Relaxed crystal structures

CdZnSb2 (P21/c), relaxed in r2SCAN+rVV10:
{"group": "P2_1/c", "cell": {"a": 6.361, "b": 7.982, "c": 8.33, "beta": 90.03}, "sites": [["Zn", "4e", 0.4621, 0.1091, 0.8699], ["Cd", "4e", 0.954, 0.3834, 0.1327], ["Sb", "4e", 0.1558, 0.0751, 0.0968], ["Sb", "4e", 0.6267, 0.4167, 0.8861]]}

MgCdSb2 (P21/c), relaxed in r2SCAN+rVV10:
{"group": "P2_1/c", "cell": {"a": 6.343, "b": 8.381, "c": 8.585, "beta": 90.15}, "sites": [["Mg", "4e", 0.458, 0.1179, 0.8566], ["Cd", "4e", 0.9672, 0.3768, 0.135], ["Sb", "4e", 0.1496, 0.0697, 0.1026], ["Sb", "4e", 0.6425, 0.4205, 0.9005]]}

MgCdSb2 (P21/c), relaxed in r2SCANh:
{"group": "P2_1/c", "cell": {"a": 6.368, "b": 8.39, "c": 8.627, "beta": 90.15}, "sites": [["Mg", "4e", 0.4597, 0.1178, 0.8575], ["Cd", "4e", 0.9661, 0.3772, 0.1348], ["Sb", "4e", 0.1479, 0.0692, 0.1019], ["Sb", "4e", 0.6419, 0.4221, 0.9009]]}

MgHgSb2 (P21/c), relaxed in r2SCAN+rVV10:
{"group": "P2_1/c", "cell": {"a": 6.404, "b": 8.28, "c": 8.599, "beta": 91.26}, "sites": [["Mg", "4e", 0.4348, 0.1169, 0.853], ["Hg", "4e", 0.957, 0.3657, 0.1375], ["Sb", "4e", 0.1507, 0.0648, 0.1067], ["Sb", "4e", 0.636, 0.4141, 0.9038]]}

HgSb (Pbca), relaxed in r2SCAN+rVV10:
{"group": "Pbca", "cell": {"a": 6.801, "b": 8.147, "c": 8.459}, "sites": [["Hg", "8c", 0.4374, 0.1371, 0.8503], ["Sb", "8c", 0.1431, 0.0748, 0.0977]]}

CdZnSb2 (Pca21), relaxed in r2SCAN+rVV10:
{"group": "Pca2_1", "cell": {"a": 8.014, "b": 6.372, "c": 8.3}, "sites": [["Zn", "4a", 0.1028, 0.2065, 0.868], ["Cd", "4a", 0.8745, 0.2991, 0.1302], ["Sb", "4a", 0.0614, 0.8933, 0.0991], ["Sb", "4a", 0.902, 0.613, 0.8861]]}

LiInSb2 (Pca21), relaxed in r2SCAN+rVV10:
{"group": "Pca2_1", "cell": {"a": 8.365, "b": 6.316, "c": 8.587}, "sites": [["Li", "4a", 0.1246, 0.2092, 0.86], ["In", "4a", 0.8993, 0.2783, 0.1206], ["Sb", "4a", 0.0813, 0.8843, 0.1117], ["Sb", "4a", 0.9263, 0.6169, 0.8984]]}

NaInSb2 (Pca21), relaxed in r2SCAN+rVV10:
{"group": "Pca2_1", "cell": {"a": 8.855, "b": 8.942, "c": 6.387}, "sites": [["Na", "4a", 0.8572, 0.9042, 0.458], ["In", "4a", 0.1148, 0.6193, 0.5537], ["Sb", "4a", 0.1193, 0.789, 0.1712], ["Sb", "4a", 0.9025, 0.676, 0.8857]]}

CdZnSb2 (P212121), relaxed in r2SCAN+rVV10:
{"group": "P2_12_12_1", "cell": {"a": 6.335, "b": 8.038, "c": 8.316}, "sites": [["Zn", "4a", 0.4445, 0.105, 0.8758], ["Cd", "4a", 0.5203, 0.8755, 0.1386], ["Sb", "4a", 0.1287, 0.0919, 0.1145], ["Sb", "4a", 0.8435, 0.9369, 0.9029]]}

NaLiSb2 (P21/c), relaxed in r2SCAN+rVV10:
{"group": "P2_1/c", "cell": {"a": 5.819, "b": 6.437, "c": 12.701, "beta": 115.81}, "sites": [["Li", "4e", 0.2698, 0.4234, 0.3785], ["Na", "4e", 0.1909, 0.6832, 0.0939], ["Sb", "4e", 0.2472, 1.0121, 0.2896], ["Sb", "4e", 0.3446, 0.2036, 0.1116]]}

NaSb (P21/c), relaxed in r2SCAN+rVV10:
{"group": "P2_1/c", "cell": {"a": 6.719, "b": 6.29, "c": 12.334, "beta": 117.12}, "sites": [["Na", "4e", 0.2307, 0.4005, 0.3258], ["Na", "4e", 0.2323, 0.6623, 0.0407], ["Sb", "4e", 0.3034, 0.9022, 0.2964], ["Sb", "4e", 0.2913, 0.1618, 0.1029]]}
